Relaxed structures: R-3m Bi2Se3(0001) on Pnma SnS(100)

6 cells of Bi2Se3(0001) on 5 of SnS(100), with [1-210] along [010]; the film is strained by +2.7% and −4.5% in the plane and +1.1% along its normal. The learned potential PET-MAD placed the film on the substrate, for up to three pairs of terminations. DFT then relaxed up to 6 Å on each side of the interface, with the rest of the substrate held and the rest of the film rigid, and the same atoms of each slab alone.

The strained slab of R-3m Bi2Se3(0001) alone (36 Bi and 54 Se atoms), relaxed in r2SCAN+rVV10:
90
Lattice="3.9622 0 0 0 22.1295 0 0 0 40.32" pbc="T T F"
Se 1.014 3.443 6.806
Se 2.995 7.131 6.807
Se 1.014 10.819 6.805
Se 2.995 14.507 6.808
Se 1.014 18.196 6.805
Se 2.995 21.884 6.807
Bi 2.995 2.166 8.374
Bi 1.014 5.854 8.375
Bi 2.995 9.543 8.374
Bi 1.014 13.229 8.375
Bi 2.995 16.92 8.374
Bi 1.014 20.606 8.375
Se 1.014 0.855 10.325
Se 2.995 4.543 10.326
Se 1.014 8.231 10.325
Se 2.995 11.919 10.326
Se 1.014 15.608 10.325
Se 2.995 19.296 10.326
Bi 1.015 3.217 12.274
Bi 2.996 6.905 12.274
Bi 1.015 10.593 12.274
Bi 2.996 14.281 12.274
Bi 1.015 17.97 12.274
Bi 2.996 21.658 12.274
Se 2.994 1.952 13.852
Se 1.013 5.641 13.852
Se 2.994 9.329 13.852
Se 1.013 13.017 13.852
Se 2.994 16.705 13.852
Se 1.013 20.393 13.852
Se 1.018 0.844 16.633
Se 2.999 4.532 16.633
Se 1.018 8.22 16.633
Se 2.999 11.909 16.633
Se 1.018 15.597 16.633
Se 2.999 19.285 16.633
Bi 1.021 3.268 18.208
Bi 3.002 6.956 18.208
Bi 1.021 10.644 18.208
Bi 3.002 14.333 18.208
Bi 1.021 18.021 18.208
Bi 3.002 21.709 18.208
Se 2.998 2.014 20.16
Se 1.017 5.702 20.16
Se 2.998 9.39 20.16
Se 1.017 13.078 20.16
Se 2.998 16.767 20.16
Se 1.017 20.455 20.16
Bi 1.015 0.758 22.117
Bi 2.996 4.446 22.117
Bi 1.015 8.134 22.117
Bi 2.996 11.823 22.117
Bi 1.015 15.511 22.117
Bi 2.996 19.199 22.117
Se 1.013 3.182 23.694
Se 2.994 6.87 23.694
Se 1.013 10.558 23.694
Se 2.994 14.246 23.694
Se 1.013 17.935 23.694
Se 2.994 21.623 23.694
Se 2.999 2.073 26.475
Se 1.018 5.762 26.475
Se 2.999 9.45 26.475
Se 1.018 13.138 26.475
Se 2.999 16.826 26.475
Se 1.018 20.515 26.475
Bi 1.021 0.809 28.05
Bi 3.002 4.497 28.05
Bi 1.021 8.185 28.05
Bi 3.002 11.874 28.05
Bi 1.021 15.562 28.05
Bi 3.002 19.25 28.05
Se 1.021 3.188 29.979
Se 3.002 6.876 29.979
Se 1.021 10.564 29.979
Se 3.002 14.252 29.979
Se 1.021 17.941 29.979
Se 3.002 21.629 29.979
Bi 3 1.879 31.929
Bi 1.019 5.567 31.929
Bi 3 9.255 31.929
Bi 1.019 12.944 31.929
Bi 3 16.632 31.929
Bi 1.019 20.32 31.929
Se 1.019 0.609 33.489
Se 3 4.298 33.489
Se 1.019 7.986 33.489
Se 3 11.674 33.489
Se 1.019 15.362 33.489
Se 3 19.05 33.489
